Relaxed surfaces of Cs2S8O25 (P-1)

Miller indices refer to the conventional cell with roughly a = 8.0 Å, b = 8.3 Å, c = 17.0 Å, alpha = 92.7°, beta = 74.8°, gamma = 93.3°. A slab's termination, or an adsorbate's site, needn't be the most stable one. Unless it was free, the lattice is the bulk crystal's, which may come from another functional.

A (11-1) slab (12 Cs, 150 O and 48 S atoms), relaxed in r2SCAN+rVV10 with the first 98 atoms held:
210
Lattice="12.1968 0 0 2.3346 18.2334 0 0 0 32.7489" pbc="T T F"
O 9.645 10.977 12.437
O 12.712 16.634 12.392
O 6.488 16.229 12.594
O 10.658 0.92 12.871
O 8.455 6.755 13.035
O 7.058 2.707 13.137
O 2.198 6.032 13.063
Cs 11.366 13.542 13.118
O 3.896 14.46 13.145
O 1.368 2.301 13.168
O 3.328 10.092 13.282
O 2.625 17.458 13.31
O 8.372 17.594 13.304
S 13.384 17.435 13.377
S 3.298 14.532 14.444
O 11.02 3.642 14.539
O 8.31 14.373 14.517
O 1.861 14.509 14.511
Cs 2.982 0.192 14.704
O 7.29 11.026 14.685
O 12.98 11.433 14.654
O 12.786 17.507 14.676
O 5.893 6.979 14.786
O 12.15 7.702 14.758
O 3.691 12.814 14.951
O 10.195 15.738 15.228
O 4.703 2.756 15.384
O 3.97 15.333 15.429
Cs 7.745 0.56 15.515
S 8.845 15.307 15.474
O 0.826 5.693 15.732
O 7.763 8.187 15.674
O 1.945 9.624 15.663
O 11.8 1.752 15.804
S 10.922 3.012 15.799
O 8.548 5.38 15.836
O 9.136 12.04 15.817
S 12.128 7.043 16.002
O 3.041 7.536 15.97
S 6.286 7.552 16.009
O 9.827 9.329 16.01
S 13.248 10.947 15.956
S 7.622 11.541 15.962
O 7.937 16.27 16.024
O 1.761 3.52 16.103
O 6.55 4.091 16.05
O 11.132 13.243 16.306
O 9.673 2.779 16.443
S 4.925 3.76 16.364
O 4.256 5.004 16.37
O 4.353 11.018 16.379
S 3.684 12.262 16.385
O 6.847 12.502 16.646
O 10.978 6.694 16.739
S 2.323 8.47 16.74
S 8.677 8.98 16.747
O 2.058 11.932 16.699
O 3.006 17.986 16.725
S 0.986 4.482 16.787
S 7.557 5.075 16.793
O 5.567 8.487 16.779
O 11.669 3.982 16.932
O 12.257 10.643 16.913
O 9.005 14.271 16.945
O 7.782 10.33 17.017
S 9.883 13.011 16.95
O 6.663 6.399 17.086
O 13.042 7.836 17.075
Cs 13.06 15.462 17.234
O 4.638 0.689 17.32
S 11.96 0.716 17.275
O 3.905 13.266 17.365
O 10.61 0.284 17.521
O 4.918 3.209 17.798
O 8.655 8.321 17.991
O 2.715 9.044 17.963
Cs 5.626 15.831 18.045
O 7.825 4.589 18.095
O 1.319 4.996 18.064
O 10.353 16.749 18.073
O 6.748 1.514 18.238
O 0.298 1.649 18.232
O 9.785 12.381 18.209
S 5.31 1.491 18.305
O 2.571 16.662 19.445
O 8.318 16.798 19.439
S 9.755 16.821 19.372
O 5.28 5.931 19.467
O 4.712 1.562 19.604
Cs 9.439 2.481 19.631
O 13.747 13.315 19.612
O 7.24 13.722 19.581
O 12.35 9.268 19.714
O 6.41 9.991 19.686
O 10.147 15.103 19.878
O 4.455 18.027 20.155
O 11.16 5.045 20.312
O 10.427 17.622 20.357
O 9.339 12.119 8.178
Cs 4.879 11.056 8.307
O 2.123 12.012 9.452
S 8.806 12.209 9.493
O 4.596 1.344 9.594
O 7.367 12.11 9.629
O 13.149 8.681 9.701
O 6.544 9.13 9.782
O 11.641 4.694 9.859
O 5.666 5.416 9.868
O 9.297 10.465 10.044
O 3.889 13.462 10.274
S 2.534 12.975 10.435
O 10.493 0.435 10.455
O 9.462 13.019 10.474
Cs 3.373 16.518 10.633
O 1.311 5.89 10.75
O 7.696 7.303 10.739
O 6.548 3.404 10.81
S 4.476 0.706 10.85
O 2.103 3.111 10.921
O 2.757 9.722 10.88
O 13.768 13.926 10.9
O 7.675 17.681 10.862
S 1.223 9.233 10.971
O 12.311 1.808 11.12
S 5.664 4.748 11.108
O 8.791 5.214 11.069
S 12.03 5.262 11.087
O 3.382 7.013 11.079
S 6.8 8.628 11.085
O 7.499 1.233 11.171
S 10.665 1.448 11.429
O 9.992 2.69 11.414
O 4.744 10.91 11.409
O 3.207 0.478 11.461
O 10.116 8.732 11.478
S 9.422 9.964 11.464
O 12.636 10.214 11.615
S 8.071 6.161 11.821
S 2.227 6.688 11.819
O 8.74 15.671 11.81
S 6.721 2.183 11.864
S 1.105 2.788 11.866
O 4.524 4.399 11.858
O 11.312 6.201 11.851
O 7.785 9.56 11.868
O 2.619 11.977 11.946
O 5.205 1.677 12.001
O 5.781 8.276 11.996
S 3.469 10.699 12.015
O 1.351 8.044 12.07
O 12.398 4.109 12.16
O 6.596 5.528 12.167
Cs 6.638 13.126 12.407
S 7.851 16.642 12.358
Cs 1.97 2.897 20.342
S 3.092 17.614 20.391
O 2.013 10.494 20.582
O 8.407 11.913 20.589
S 5.139 5.324 20.734
O 7.257 7.979 20.679
O 3.403 14.345 20.748
O 5.989 4.045 20.803
O 2.827 7.746 20.753
O 12.065 0.352 20.939
O 13.02 6.463 20.881
S 6.381 9.335 20.93
O 9.493 9.822 20.898
S 12.734 9.862 20.928
O 4.085 11.624 20.89
S 7.503 13.235 20.883
S 1.887 13.84 20.885
O 8.169 5.808 21.134
O 3.864 5.112 21.34
S 11.384 6.059 21.285
O 10.689 7.29 21.271
O 10.813 13.333 21.335
S 10.14 14.575 21.32
O 5.402 15.545 21.288
S 2.944 11.275 21.641
O 8.494 14.215 21.629
O 13.306 14.789 21.578
S 1.808 7.395 21.664
O 5.226 9.01 21.67
S 8.775 10.761 21.662
O 12.014 10.809 21.68
O 7.037 2.097 21.849
S 7.386 6.789 21.778
O 6.505 12.912 21.828
O 5.852 6.301 21.869
O 2.06 12.619 21.938
S 4.132 15.316 21.899
O 3.268 16.575 21.887
O 13.109 8.72 22.01
O 7.298 10.133 21.999
Cs 7.57 17.738 22.116
S 6.074 3.048 22.314
O 11.343 3.004 22.275
O 10.312 15.588 22.294
O 4.72 2.561 22.475
O 11.508 5.558 22.705
O 2.942 10.607 22.881
O 9.164 11.329 22.89
O 2.064 6.893 22.967
O 7.656 7.342 23.048
O 1.241 3.913 23.12
O 4.012 14.679 23.155
S 11.999 3.814 23.256
O 6.486 4.011 23.297
Cs 3.73 4.967 24.442
O 11.466 3.904 24.571
